Relaxed point defects in BaGaSmSrS5 (Ima2)

Each is one defect in a periodic cell, named by the atoms that it adds and removes. Nearby atoms may have rearranged, and its site needn't be the most stable one. Unless it was free, the lattice is the bulk crystal's, which may come from another functional.

S in place of one Ga atom (Ba8Ga7S41Sm8Sr8, charge +3), relaxed in r2SCAN:
72
Lattice="0 -8.0438 7.9609 0 -8.0438 -7.9609 13.5225 0 0" pbc="T T T"
Ba 6.764 -8.044 -7.952
Sr 3.471 -9.276 -5.293
Sr 10.054 -6.814 -5.291
S 8.201 -9.345 -5.133
S 5.32 -6.74 -5.139
S 11.583 -10.187 -4.611
S 1.939 -5.894 -4.608
S 13.52 -8.034 -4.27
S 10.287 -11.768 -4.092
S 3.24 -4.315 -4.097
Ba 6.665 -12.047 -3.987
Ga 6.759 -8.04 -4.011
Ba 6.855 -4.038 -3.988
S 1.423 -8.874 -3.032
S 12.092 -7.219 -3.021
S 5.239 -9.124 -2.756
S 8.278 -6.96 -2.753
Sm 9.979 -9.324 -2.519
Sm 3.537 -6.764 -2.518
Sr 3.344 -10.758 -1.322
Sr 10.178 -5.331 -1.321
S 5.312 -13.358 -1.207
Sr 10.188 -13.433 -1.182
S 8.212 -10.868 -1.163
S 5.307 -5.219 -1.165
Sr 3.336 -2.66 -1.182
S 8.211 -2.734 -1.208
S 1.508 -13.338 -1.129
S 11.98 -10.875 -1.066
S 1.534 -5.214 -1.073
S 12.012 -2.747 -1.127
S 3.326 -15.926 0.039
Ga 6.753 -12.108 0.011
S 10.166 -8.157 -0.03
Ba 0.001 -8.046 0.017
Ba 6.762 -8.043 0.035
S 3.357 -7.932 -0.03
Ga 6.77 -3.984 0.009
S 10.201 -0.167 0.041
Ga 13.513 -12.103 0.055
Ga 0.007 -3.984 0.054
Sm 3.488 -13.359 1.125
Sm 10.025 -2.729 1.126
S 8.301 -13.159 1.218
S 5.229 -11.008 1.206
S 1.528 -10.942 1.171
S 8.291 -5.082 1.21
S 11.99 -5.141 1.172
S 5.224 -2.928 1.214
S 12.089 -13.277 1.308
Sm 10.152 -10.776 1.322
Sm 3.36 -5.304 1.318
S 1.432 -2.814 1.311
Sr 3.364 -9.28 2.621
Sr 10.157 -6.809 2.623
S 8.245 -9.311 2.825
S 12.021 -9.27 2.806
S 1.504 -6.816 2.804
S 5.274 -6.772 2.82
S 10.147 -11.934 3.981
Ga 0.001 -8.043 3.971
Ga 6.759 -8.04 3.975
S 3.381 -4.153 3.979
Ba 13.352 -11.874 4.056
Ba 0.172 -4.215 4.055
S 5.206 -9.185 5.142
S 8.311 -6.9 5.147
S 1.527 -9.145 5.173
S 11.994 -6.943 5.17
Sm 10.132 -9.344 5.263
Sm 3.38 -6.741 5.266
Ba 0.001 -8.044 7.896

S in place of one Ga atom (Ba8Ga7S41Sm8Sr8, charge +1), loosely relaxed in r2SCAN:
72
Lattice="0 -8.0438 7.9609 0 -8.0438 -7.9609 13.5225 0 0" pbc="T T T"
Ba 0.155 -8.004 -7.909
Sr 3.359 -9.241 -5.384
S 1.823 -6.749 -5.367
Sr 10.118 -6.837 -5.17
S 5.4 -6.677 -5.232
S 8.189 -9.352 -5.103
S 11.644 -9.959 -4.632
S 10.448 -11.639 -4.133
Ba 6.583 -12.034 -4.006
Ga 6.734 -8.01 -4.031
S 3.458 -4.077 -4.005
Ba 6.763 -3.998 -3.948
S 13.329 -7.422 -3.819
S 5.118 -9.05 -2.872
S 1.233 -8.687 -2.916
Sm 3.363 -6.616 -2.826
S 8.224 -6.97 -2.713
Sm 9.908 -9.371 -2.469
S 11.789 -7.371 -2.41
S 8.143 -10.998 -1.318
Sr 3.332 -10.706 -1.329
Sr 10.11 -5.299 -1.27
Sr 3.419 -2.717 -1.306
S 1.489 -13.299 -1.188
S 5.283 -13.307 -1.2
S 1.468 -5.271 -1.178
S 8.216 -2.727 -1.191
Sr 10.199 -13.464 -1.123
S 5.294 -5.316 -1.124
S 12.052 -2.695 -1.107
S 11.934 -10.903 -1.001
S 3.467 -15.956 -0.126
S 3.326 -7.903 -0.083
Ga 6.768 -12.129 0.025
Ba 6.66 -8.092 -0.019
Ga 6.765 -4.02 0.002
Ga 13.513 -4.025 -0.016
Ga 13.51 -12.127 0.056
S 9.974 -8.267 0.096
Ba 0.036 -8.089 0.108
S 10.203 -0.136 0.054
S 5.289 -10.903 1.144
Sm 10.064 -2.681 1.141
Sm 3.466 -13.343 1.207
S 1.541 -10.955 1.163
Sm 3.374 -5.348 1.237
S 11.993 -5.151 1.175
S 1.495 -2.945 1.229
S 5.215 -2.93 1.179
S 12.095 -13.297 1.337
S 8.337 -13.128 1.273
S 8.306 -5.027 1.282
Sm 10.198 -10.822 1.408
Sr 10.154 -6.85 2.62
Sr 3.411 -9.335 2.677
S 1.515 -6.827 2.815
S 5.303 -6.778 2.772
S 8.297 -9.375 2.936
S 12.077 -9.353 2.862
Ba 0.169 -12.107 3.936
S 10.239 -11.994 4.03
Ga 0.015 -8.056 3.998
Ga 6.819 -7.993 3.956
Ba 0.161 -4.162 3.998
S 3.362 -4.139 3.959
S 11.995 -6.919 5.144
S 8.354 -6.826 5.111
S 1.535 -9.122 5.212
S 5.296 -9.087 5.158
Sm 10.184 -9.383 5.276
Sm 3.412 -6.757 5.268
Ba 6.751 -8.033 7.941

S in place of one Ga atom (Ba8Ga7S41Sm8Sr8, charge +2, atomic moments summing to 0.7 μB), loosely relaxed in r2SCAN:
72
Lattice="0 -8.0438 7.9609 0 -8.0438 -7.9609 13.5225 0 0" pbc="T T T"
Ba 6.77 -8.013 -7.923
S 1.782 -7.028 -5.744
Sr 3.418 -9.376 -5.277
Sr 10.102 -6.817 -5.198
S 8.195 -9.331 -5.128
S 5.334 -6.708 -5.117
S 11.659 -9.966 -4.652
S 10.443 -11.612 -4.121
Ba 6.619 -12.033 -3.979
Ga 6.752 -8.033 -3.99
S 0.013 -7.507 -4.019
S 3.321 -4.191 -4.011
Ba 0.033 -4.009 -3.957
Ba 6.779 -4.005 -3.95
S 1.35 -8.707 -2.951
S 5.193 -9.114 -2.789
S 8.254 -6.966 -2.709
Sm 3.453 -6.669 -2.7
S 11.932 -7.193 -2.622
Sm 9.998 -9.308 -2.464
S 8.207 -10.944 -1.253
Sr 3.336 -10.719 -1.29
Sr 10.136 -5.297 -1.285
Sr 3.375 -2.756 -1.303
S 1.48 -13.288 -1.196
S 1.464 -5.298 -1.174
S 12.037 -2.757 -1.168
S 8.208 -2.717 -1.19
Sr 10.194 -13.441 -1.131
S 5.27 -13.311 -1.141
S 5.314 -5.316 -1.127
S 11.969 -10.878 -1.015
S 3.34 -7.911 -0.06
S 3.399 -15.907 0.013
Ga 6.768 -12.09 0.025
Ba 6.705 -8.079 0.029
Ga 6.779 -4.012 0.006
Ga 13.52 -4.035 -0.008
S 10.205 -0.142 0.037
Ga 13.515 -12.127 0.064
S 10.072 -8.211 0.068
Ba 0.004 -8.068 0.069
Sm 10.059 -2.69 1.14
S 1.531 -10.964 1.195
S 5.295 -10.89 1.191
Sm 3.37 -5.349 1.249
S 11.983 -5.13 1.181
S 1.507 -2.949 1.215
S 5.219 -2.938 1.168
Sm 3.491 -13.275 1.262
S 12.077 -13.271 1.342
S 8.3 -13.153 1.264
S 8.306 -5.034 1.278
Sm 10.167 -10.805 1.378
Sr 10.148 -6.833 2.629
Sr 3.393 -9.33 2.698
S 1.504 -6.819 2.802
S 5.274 -6.772 2.82
S 12.056 -9.352 2.862
S 8.246 -9.322 2.901
S 10.159 -11.954 4.002
Ga 0.003 -8.048 3.973
Ga 6.776 -7.993 4.013
Ba 0.153 -4.162 3.997
S 3.371 -4.142 3.977
S 11.98 -6.904 5.118
S 8.333 -6.829 5.142
S 1.536 -9.105 5.201
S 5.236 -9.059 5.25
Sm 10.151 -9.37 5.258
Sm 3.385 -6.705 5.272
Ba 13.515 -8.058 7.848

Ba in place of one S atom (Ba9Ga8S39Sm8Sr8, charge +2, atomic moments summing to 1.1 μB), relaxed in r2SCAN:
72
Lattice="0 -8.0438 7.9609 0 -8.0438 -7.9609 13.5225 0 0" pbc="T T T"
Ba 7.125 -8.037 -7.942
Ba 13.15 -8.037 -7.943
S 1.57 -7.002 -5.375
S 5.173 -7.002 -5.37
Sr 10.134 -6.764 -5.237
S 8.242 -9.343 -5.114
S 12.03 -9.349 -5.116
Sr 3.375 -9.529 -4.923
Ga 0.035 -8.05 -4.055
Ga 6.712 -8.048 -4.052
Ba 6.841 -12.068 -3.966
Ba 13.433 -12.071 -3.965
S 10.138 -11.92 -3.996
Ba 6.846 -4.088 -3.99
Ba 13.428 -4.089 -3.987
S 3.373 -4.238 -3.916
S 12.035 -6.951 -2.819
S 8.233 -6.947 -2.819
Sm 10.141 -9.381 -2.675
S 1.475 -9.11 -2.684
S 5.274 -9.112 -2.684
Sm 3.374 -6.814 -2.582
Sr 3.375 -3.065 -1.455
Sr 10.136 -13.31 -1.297
Sr 10.136 -5.339 -1.312
Sr 3.375 -10.79 -1.247
S 8.238 -2.778 -1.215
S 12.033 -2.778 -1.215
S 8.218 -10.84 -1.145
S 12.056 -10.844 -1.15
S 1.444 -5.358 -1.102
S 5.305 -5.357 -1.104
S 1.624 -13.511 -0.961
S 5.121 -13.516 -0.961
Ga 0.038 -12.15 -0.016
Ga 6.711 -12.149 -0.02
S 10.138 -8.211 -0.005
Ba 6.8 -8.062 0.033
Ba 13.475 -8.062 0.034
S 3.377 -7.911 0.019
Ga 0.018 -3.955 -0.019
Ga 6.729 -3.955 -0.019
S 10.138 -0.176 -0.016
Ba 3.374 -0.015 0.014
S 1.589 -2.74 1.049
S 5.161 -2.735 1.046
S 8.278 -13.173 1.213
S 11.993 -13.173 1.216
S 1.45 -10.899 1.221
S 5.295 -10.902 1.218
S 8.248 -5.046 1.217
S 12.021 -5.047 1.215
Sm 10.14 -10.761 1.307
Sm 3.372 -5.36 1.278
Sm 10.133 -2.749 1.306
Sm 3.371 -13 1.493
Sr 3.376 -9.344 2.714
Sr 10.134 -6.739 2.672
S 1.427 -6.782 2.772
S 5.322 -6.779 2.776
S 8.215 -9.326 2.898
S 12.055 -9.329 2.905
S 10.135 -11.931 3.942
S 3.376 -4.09 3.933
Ga 0.021 -8.042 4.056
Ga 6.73 -8.042 4.056
Sm 3.375 -6.549 4.877
Sm 10.134 -9.377 5.227
S 8.283 -6.907 5.182
S 11.988 -6.909 5.179
S 5.134 -8.99 5.349
S 1.618 -8.985 5.352

Ba in place of one S atom (Ba9Ga8S39Sm8Sr8, charge +4), loosely relaxed in r2SCAN:
72
Lattice="0 -8.0438 7.9609 0 -8.0438 -7.9609 13.5225 0 0" pbc="T T T"
Ba 7.123 -8.037 -7.942
Ba 13.14 -8.038 -7.945
S 1.602 -7.011 -5.391
S 5.14 -7.01 -5.379
Sr 10.138 -6.776 -5.235
S 8.234 -9.347 -5.125
S 12.035 -9.348 -5.122
Sr 3.379 -9.568 -4.872
Ga 0.033 -8.063 -4.056
Ga 6.715 -8.066 -4.053
Ba 6.88 -12.067 -3.974
Ba 13.391 -12.064 -3.975
S 10.135 -11.917 -4
S 3.37 -4.24 -3.973
Ba 6.883 -4.084 -3.975
Ba 13.387 -4.077 -3.976
S 8.223 -6.944 -2.831
S 12.051 -6.941 -2.83
Sm 10.138 -9.39 -2.678
S 1.486 -9.103 -2.685
S 5.267 -9.108 -2.682
Sm 3.377 -6.827 -2.586
Sr 3.377 -3.099 -1.52
Sr 10.138 -13.31 -1.289
Sr 10.138 -5.338 -1.313
Sr 3.375 -10.755 -1.216
S 8.233 -2.77 -1.228
S 12.036 -2.772 -1.223
S 8.177 -10.866 -1.143
S 12.099 -10.866 -1.149
S 1.459 -5.347 -1.11
S 5.294 -5.348 -1.112
S 1.65 -13.541 -0.936
S 5.101 -13.543 -0.937
Ga 0.04 -12.158 0.015
Ga 6.709 -12.159 0.015
S 10.136 -8.231 -0.027
Ba 6.813 -8.052 0.031
Ba 13.46 -8.056 0.03
S 3.376 -7.914 0.014
Ga 0.019 -3.947 -0.028
Ga 6.73 -3.946 -0.031
S 10.133 -0.177 -0.027
Ba 3.367 -0.124 0.078
S 1.613 -2.712 1.016
S 5.133 -2.71 1.008
S 8.268 -13.191 1.226
S 12.004 -13.188 1.227
S 1.484 -10.924 1.241
S 5.265 -10.926 1.239
Sm 3.374 -5.375 1.208
S 8.234 -5.05 1.208
S 12.038 -5.054 1.207
Sm 10.137 -10.757 1.317
Sm 10.135 -2.757 1.288
Sm 3.375 -13.005 1.506
Sr 3.377 -9.274 2.698
Sr 10.137 -6.742 2.664
S 1.455 -6.755 2.796
S 5.295 -6.754 2.795
S 8.177 -9.318 2.902
S 12.093 -9.32 2.904
S 10.134 -11.921 3.936
S 3.378 -4.134 3.923
Ga 0.029 -8.025 4.065
Ga 6.719 -8.024 4.065
Sm 3.377 -6.515 4.912
Sm 10.135 -9.358 5.216
S 8.272 -6.891 5.179
S 12 -6.89 5.177
S 1.652 -8.935 5.387
S 5.094 -8.936 5.383

Ba in place of one S atom (Ba9Ga8S39Sm8Sr8, charge -2), loosely relaxed in r2SCAN:
72
Lattice="0 -8.0438 7.9609 0 -8.0438 -7.9609 13.5225 0 0" pbc="T T T"
Ba 3.398 -8.22 -7.631
S 1.582 -7.051 -5.447
Sr 10.078 -6.648 -5.335
S 12.062 -9.291 -5.177
S 8.263 -9.249 -5.163
S 5.122 -6.941 -5.21
Sr 3.41 -9.59 -4.744
S 10.194 -11.898 -4.074
Ga 0.069 -8.036 -4.042
Ga 6.733 -7.997 -4.003
Ba 6.932 -11.963 -3.869
S 3.133 -4.222 -3.856
S 8.285 -6.858 -2.861
S 12.084 -6.815 -2.898
Sm 10.195 -9.224 -2.752
S 1.522 -9.054 -2.605
S 5.348 -9.108 -2.61
Sm 3.412 -6.773 -2.553
Sr 10.182 -13.295 -1.413
Sr 3.397 -3.127 -1.356
S 12.116 -10.779 -1.282
S 8.531 -10.666 -1.268
Sr 10.16 -5.271 -1.322
S 12.091 -2.738 -1.268
Sr 3.488 -10.853 -1.174
S 8.298 -2.727 -1.184
S 5.388 -5.338 -1.145
S 1.526 -13.409 -1.005
S 1.492 -5.445 -0.947
S 4.747 -13.899 -0.696
Ga 6.509 -12.043 -0.47
Ba 13.182 -15.97 -0.061
Ga 0.013 -12.045 -0.083
S 10.171 -8.032 -0.118
S 10.153 -0.133 -0.062
Ba 7.106 -15.993 -0.008
Ga 0.069 -3.935 -0.039
Ga 6.762 -3.924 -0.028
Ba 6.798 -8.094 0.056
Ba 13.478 -8.05 0.132
S 3.452 -7.93 0.057
S 8.182 -13.099 1.017
S 11.95 -13.116 1.105
Sm 10.049 -10.733 1.1
S 5.21 -2.739 1.119
S 1.398 -10.832 1.208
S 8.264 -5.014 1.223
S 12.029 -4.999 1.174
S 1.636 -2.872 1.209
S 5.204 -10.943 1.346
Sm 10.163 -2.711 1.275
Sm 3.338 -5.414 1.388
Sm 3.29 -12.984 1.544
S 11.67 -9.293 2.646
Sr 10.161 -6.747 2.613
S 8.185 -9.3 2.82
S 5.346 -6.768 2.819
Sr 3.271 -9.376 2.861
S 1.522 -6.776 2.889
Ba 6.844 -12.1 3.844
Ba 13.276 -11.946 3.824
S 10.052 -11.943 3.909
Ga 0.183 -8.59 4.035
Ga 6.728 -8.085 4.031
Ba 13.448 -4.165 3.992
S 3.536 -4.12 4.079
S 12.041 -7.042 5.046
Sm 3.467 -6.634 5.012
Sm 10.15 -9.332 5.104
S 8.28 -6.892 5.131
S 5.234 -9.101 5.354
S 1.955 -8.817 5.828

Ba in place of one S atom (Ba9Ga8S39Sm8Sr8, charge -4), relaxed in r2SCAN:
72
Lattice="0 -8.0438 7.9609 0 -8.0438 -7.9609 13.5225 0 0" pbc="T T T"
Ba 2.865 -8.085 -7.905
Ba 6.885 -8.009 -7.856
S 4.612 -7.224 -5.605
S 1.167 -6.671 -5.573
Sr 9.976 -6.678 -5.21
S 12.108 -9.329 -5.132
S 8.253 -9.159 -5.042
Sr 3.478 -9.663 -4.899
Ga 0.083 -7.942 -4.093
S 10.144 -11.924 -3.968
Ba 13.42 -4.095 -3.973
Ba 6.896 -11.897 -3.94
S 3.687 -4.228 -3.896
Ga 6.623 -7.328 -3.742
S 12.09 -6.868 -2.852
S 1.638 -8.927 -2.803
S 5.403 -9.216 -2.703
Sm 3.75 -6.832 -2.712
Sm 10.27 -9.26 -2.628
S 8.569 -7.106 -2.425
Sr 9.877 -13.381 -1.351
Sr 3.467 -10.841 -1.268
S 12.341 -10.721 -1.287
Sr 3.437 -3.196 -1.346
S 8.184 -2.76 -1.252
S 1.435 -5.345 -1.223
Sr 10.257 -5.255 -1.212
S 12.044 -2.736 -1.201
S 1.36 -13.542 -1.113
S 8.662 -10.629 -1.037
S 5.347 -5.493 -0.87
S 4.622 -13.812 -0.803
Ga 6.607 -12.227 -0.611
Ba 12.961 -16.023 -0.021
Ga 0.011 -12.132 0
Ba 0.158 -8.036 -0.022
S 3.418 -7.962 0.03
Ga 0.055 -3.98 -0.048
Ga 6.778 -4.001 -0.02
S 10.035 -0.161 -0.026
Ba 6.832 -8.207 0.117
S 10.559 -8.045 0.064
S 8.11 -13.232 1.084
S 11.827 -13.125 1.067
S 5.318 -10.98 1.075
Sm 10.294 -10.648 1.137
S 5.218 -2.865 1.148
S 1.579 -2.779 1.1
S 1.455 -10.92 1.269
S 8.333 -4.981 1.256
S 12.051 -4.936 1.289
Sm 3.459 -5.441 1.423
Sm 10.048 -2.621 1.422
Sm 3.379 -13.038 1.496
S 8.646 -9.279 2.668
Sr 10.142 -6.739 2.671
Sr 3.582 -9.431 2.791
S 1.37 -6.793 2.754
S 5.302 -6.767 2.878
S 12.152 -9.43 2.954
Ba 6.957 -11.918 3.689
S 10.167 -11.991 3.972
Ga 6.501 -8.612 4.031
Ga 0.012 -8.074 4.045
S 3.313 -4.153 4.029
Ba 13.466 -4.036 3.992
Sm 3.338 -6.665 4.908
Sm 10.088 -9.388 5.133
S 8.148 -7.166 5.111
S 11.916 -6.927 5.132
S 1.528 -9.112 5.316
S 4.786 -8.906 5.838

Ba in place of one S atom (Ba9Ga8S39Sm8Sr8, charge +3, atomic moments summing to 0.6 μB), relaxed in r2SCAN:
72
Lattice="0 -8.0438 7.9609 0 -8.0438 -7.9609 13.5225 0 0" pbc="T T T"
Ba 3.375 -8.065 -7.936
Ba 7.134 -8.044 -7.941
Ba 13.143 -8.043 -7.943
S 1.578 -6.997 -5.379
S 5.169 -6.995 -5.373
Sr 10.136 -6.77 -5.232
S 8.242 -9.347 -5.116
S 12.029 -9.35 -5.114
Sr 3.376 -9.55 -4.91
Ga 0.034 -8.06 -4.054
Ga 6.714 -8.061 -4.051
Ba 6.855 -12.067 -3.975
Ba 13.418 -12.067 -3.976
S 10.137 -11.917 -3.994
Ba 6.863 -4.09 -3.978
Ba 13.411 -4.087 -3.978
S 3.374 -4.222 -3.934
S 8.228 -6.953 -2.819
S 12.043 -6.953 -2.821
Sm 10.135 -9.392 -2.673
S 1.482 -9.108 -2.686
S 5.267 -9.111 -2.686
Sm 3.373 -6.82 -2.593
Sr 3.374 -3.061 -1.475
Sr 10.136 -13.315 -1.294
Sr 10.137 -5.341 -1.316
Sr 3.375 -10.781 -1.244
S 8.236 -2.778 -1.219
S 12.035 -2.776 -1.218
S 8.184 -10.86 -1.146
S 12.091 -10.861 -1.15
S 5.292 -5.351 -1.11
S 1.457 -5.35 -1.107
S 1.628 -13.525 -0.954
S 5.123 -13.53 -0.957
Ga 0.038 -12.157 0.009
Ga 6.711 -12.158 0.008
S 10.139 -8.231 -0.011
Ba 6.806 -8.057 0.027
Ba 13.469 -8.058 0.027
S 3.377 -7.912 0.015
Ga 6.726 -3.952 -0.024
Ga 0.022 -3.95 -0.023
S 10.139 -0.177 -0.017
S 1.596 -2.722 1.036
S 5.151 -2.721 1.03
S 8.275 -13.183 1.224
S 11.996 -13.182 1.223
S 1.464 -10.91 1.234
S 5.282 -10.914 1.23
Sm 3.372 -5.365 1.241
S 8.24 -5.05 1.211
S 12.03 -5.05 1.208
Sm 10.134 -10.766 1.318
Sm 10.132 -2.755 1.301
Sm 3.371 -13.011 1.515
Sr 3.376 -9.307 2.704
Sr 10.136 -6.736 2.668
S 1.44 -6.763 2.779
S 5.309 -6.761 2.78
S 8.195 -9.321 2.898
S 12.074 -9.324 2.902
S 10.136 -11.922 3.94
S 3.377 -4.115 3.926
Ga 0.024 -8.031 4.055
Ga 6.723 -8.031 4.054
Sm 3.373 -6.539 4.903
Sm 10.133 -9.371 5.228
S 8.277 -6.905 5.18
S 11.993 -6.905 5.178
S 1.632 -8.961 5.359
S 5.116 -8.964 5.356

Ba in place of one S atom (Ba9Ga8S39Sm8Sr8, charge +1, atomic moments summing to 0.6 μB), relaxed in r2SCAN:
72
Lattice="0 -8.0438 7.9609 0 -8.0438 -7.9609 13.5225 0 0" pbc="T T T"
Ba 7.114 -8.036 -7.949
Ba 13.159 -8.04 -7.949
S 1.562 -6.995 -5.369
S 5.181 -6.995 -5.367
Sr 10.129 -6.761 -5.246
S 8.235 -9.347 -5.114
S 12.036 -9.35 -5.118
Sr 3.376 -9.496 -4.923
Ga 0.036 -8.048 -4.05
Ba 6.828 -12.076 -3.955
Ba 13.448 -12.075 -3.955
S 10.138 -11.922 -3.996
Ga 6.711 -8.045 -4.047
Ba 6.835 -4.083 -3.997
Ba 13.441 -4.088 -3.99
S 3.373 -4.24 -3.915
S 8.237 -6.941 -2.826
S 12.03 -6.949 -2.823
Sm 10.147 -9.369 -2.675
S 1.467 -9.109 -2.674
S 5.281 -9.108 -2.673
Sm 3.374 -6.81 -2.548
Sr 3.375 -3.092 -1.43
Sr 10.134 -13.301 -1.297
Sr 10.135 -5.338 -1.307
Sr 3.377 -10.793 -1.245
S 8.238 -2.779 -1.209
S 12.028 -2.782 -1.208
S 8.246 -10.824 -1.143
S 12.029 -10.824 -1.149
S 1.414 -5.361 -1.112
S 5.334 -5.359 -1.116
S 1.654 -13.543 -0.969
S 5.085 -13.548 -0.963
Ga 0.049 -12.164 -0.06
Ga 6.701 -12.159 -0.065
S 10.14 -8.186 -0.003
Ba 6.789 -8.057 0.047
Ba 13.488 -8.055 0.047
S 3.377 -7.915 0.025
Ga 6.722 -3.952 -0.012
Ga 0.024 -3.95 -0.009
S 10.137 -0.178 -0.01
Ba 3.37 -0.016 -0.015
S 1.585 -2.718 1.055
S 5.166 -2.716 1.053
S 8.277 -13.17 1.2
S 11.999 -13.173 1.207
S 1.448 -10.91 1.214
S 5.298 -10.913 1.212
S 8.248 -5.038 1.226
S 12.02 -5.037 1.227
Sm 10.154 -10.768 1.286
Sm 3.371 -5.319 1.336
Sm 10.131 -2.747 1.314
Sm 3.37 -13.002 1.482
Sr 3.377 -9.35 2.724
Sr 10.132 -6.741 2.674
S 1.417 -6.804 2.775
S 5.334 -6.8 2.779
S 8.244 -9.336 2.896
S 12.024 -9.336 2.912
S 10.135 -11.949 3.948
S 3.376 -4.042 3.953
Ga 0.012 -8.051 4.054
Ga 6.739 -8.054 4.051
Sm 3.376 -6.537 4.799
Sm 10.132 -9.387 5.224
S 8.291 -6.909 5.188
S 11.978 -6.915 5.188
S 1.612 -9.005 5.344
S 5.14 -9.006 5.345

Ba in place of one S atom (Ba9Ga8S39Sm8Sr8, charge -1, atomic moments summing to 0.5 μB), relaxed in r2SCAN:
72
Lattice="0 -8.0438 7.9609 0 -8.0438 -7.9609 13.5225 0 0" pbc="T T T"
Ba 3.412 -8.223 -7.606
S 1.565 -7.057 -5.418
Sr 10.075 -6.65 -5.337
S 8.256 -9.251 -5.167
S 12.084 -9.312 -5.177
S 5.116 -6.941 -5.165
Sr 3.4 -9.609 -4.743
S 10.192 -11.897 -4.074
Ga 0.061 -8.054 -4.032
Ga 6.739 -8.014 -3.997
S 3.54 -12.169 -3.874
Ba 6.942 -11.969 -3.876
S 3.132 -4.234 -3.857
S 8.269 -6.861 -2.859
S 12.093 -6.823 -2.897
Sm 10.197 -9.234 -2.744
S 1.511 -9.063 -2.604
S 5.347 -9.11 -2.609
Sm 3.406 -6.783 -2.537
Sr 10.182 -13.299 -1.417
Sr 3.4 -3.093 -1.377
S 12.111 -10.777 -1.276
S 8.528 -10.662 -1.264
Sr 10.165 -5.279 -1.337
S 12.122 -2.731 -1.276
Sr 3.486 -10.837 -1.164
S 5.381 -5.326 -1.162
S 8.285 -2.725 -1.191
S 1.537 -13.393 -0.996
S 1.502 -5.422 -0.952
S 4.762 -13.9 -0.702
Ga 6.533 -12.052 -0.476
Ba 13.178 -15.961 -0.051
Ga 0.008 -12.042 -0.079
S 10.175 -8.03 -0.118
S 10.153 -0.146 -0.066
Ba 7.118 -15.992 -0.006
S 3.453 -7.92 0.045
Ga 0.064 -3.934 -0.03
Ga 6.763 -3.927 -0.033
Ba 6.818 -8.084 0.05
Ba 13.46 -8.045 0.134
S 8.187 -13.1 1.015
S 11.944 -13.112 1.108
Sm 10.053 -10.734 1.101
S 5.216 -2.737 1.115
S 1.391 -10.829 1.217
S 8.267 -5.013 1.213
S 12.026 -4.999 1.171
S 1.633 -2.87 1.206
S 5.19 -10.966 1.33
Sm 10.161 -2.705 1.282
Sm 3.339 -5.414 1.369
Sm 3.279 -13 1.528
Sr 10.162 -6.744 2.614
S 11.673 -9.294 2.654
Sr 3.277 -9.362 2.83
S 8.174 -9.299 2.821
S 5.344 -6.757 2.814
S 1.543 -6.769 2.886
Ba 6.848 -12.098 3.84
Ba 13.276 -11.959 3.821
S 10.053 -11.944 3.91
Ga 0.181 -8.585 4.029
Ga 6.725 -8.079 4.028
Ba 13.437 -4.171 4.001
S 12.045 -7.053 5.046
Sm 3.461 -6.633 5.024
Sm 10.147 -9.341 5.103
S 8.278 -6.897 5.132
S 5.221 -9.09 5.342
S 1.942 -8.772 5.836

Ba in place of one S atom (Ba9Ga8S39Sm8Sr8, charge -3, atomic moments summing to 0.5 μB), relaxed in r2SCAN:
72
Lattice="0 -8.0438 7.9609 0 -8.0438 -7.9609 13.5225 0 0" pbc="T T T"
Ba 2.841 -8.106 -7.864
Ba 6.896 -7.998 -7.857
S 4.612 -7.26 -5.599
S 1.155 -6.648 -5.569
Sr 9.977 -6.667 -5.213
S 12.11 -9.321 -5.137
S 8.238 -9.142 -5.055
Sr 3.497 -9.705 -4.878
Ga 0.081 -7.939 -4.091
S 10.148 -11.909 -3.979
Ba 13.38 -4.093 -3.976
Ba 6.921 -11.883 -3.926
S 3.716 -4.246 -3.9
Ga 6.627 -7.358 -3.751
S 1.653 -8.914 -2.811
S 12.094 -6.863 -2.848
S 5.41 -9.233 -2.686
Sm 3.775 -6.838 -2.699
Sm 10.264 -9.261 -2.632
S 8.562 -7.093 -2.449
Sr 9.879 -13.384 -1.357
Sr 3.443 -3.17 -1.37
S 12.336 -10.725 -1.289
S 8.179 -2.746 -1.264
Sr 3.461 -10.82 -1.247
S 1.458 -5.342 -1.22
Sr 10.246 -5.253 -1.214
S 12.052 -2.73 -1.201
S 1.362 -13.545 -1.101
S 8.647 -10.649 -1.051
S 5.344 -5.505 -0.858
S 4.631 -13.808 -0.775
Ga 6.605 -12.218 -0.604
Ga 0.054 -3.982 -0.052
Ba 12.945 -15.998 -0.013
Ga 0.012 -12.126 0.006
Ba 0.145 -8.044 -0.02
S 3.426 -7.962 0.013
Ga 6.784 -3.993 -0.033
S 10.031 -0.156 -0.036
Ba 6.866 -8.22 0.118
S 10.536 -8.048 0.051
S 8.099 -13.234 1.075
S 11.827 -13.122 1.061
S 5.309 -10.973 1.087
Sm 10.289 -10.641 1.13
S 5.201 -2.888 1.139
S 1.605 -2.826 1.115
S 1.463 -10.916 1.277
S 8.322 -4.975 1.252
S 12.05 -4.941 1.277
Sm 3.465 -5.457 1.382
Sm 10.053 -2.617 1.411
Sm 3.386 -13.047 1.508
S 8.63 -9.273 2.663
Sr 10.135 -6.736 2.663
Sr 3.586 -9.402 2.774
S 1.381 -6.79 2.754
S 12.148 -9.419 2.941
S 5.254 -6.772 2.914
Ba 6.964 -11.917 3.686
S 10.164 -11.984 3.96
Ga 6.526 -8.616 4.038
Ga 0.008 -8.073 4.043
S 3.312 -4.182 4.045
Ba 13.442 -4.047 3.999
Sm 3.332 -6.677 4.973
Sm 10.09 -9.383 5.129
S 8.152 -7.147 5.098
S 11.917 -6.921 5.124
S 1.537 -9.111 5.3
S 4.8 -8.885 5.84
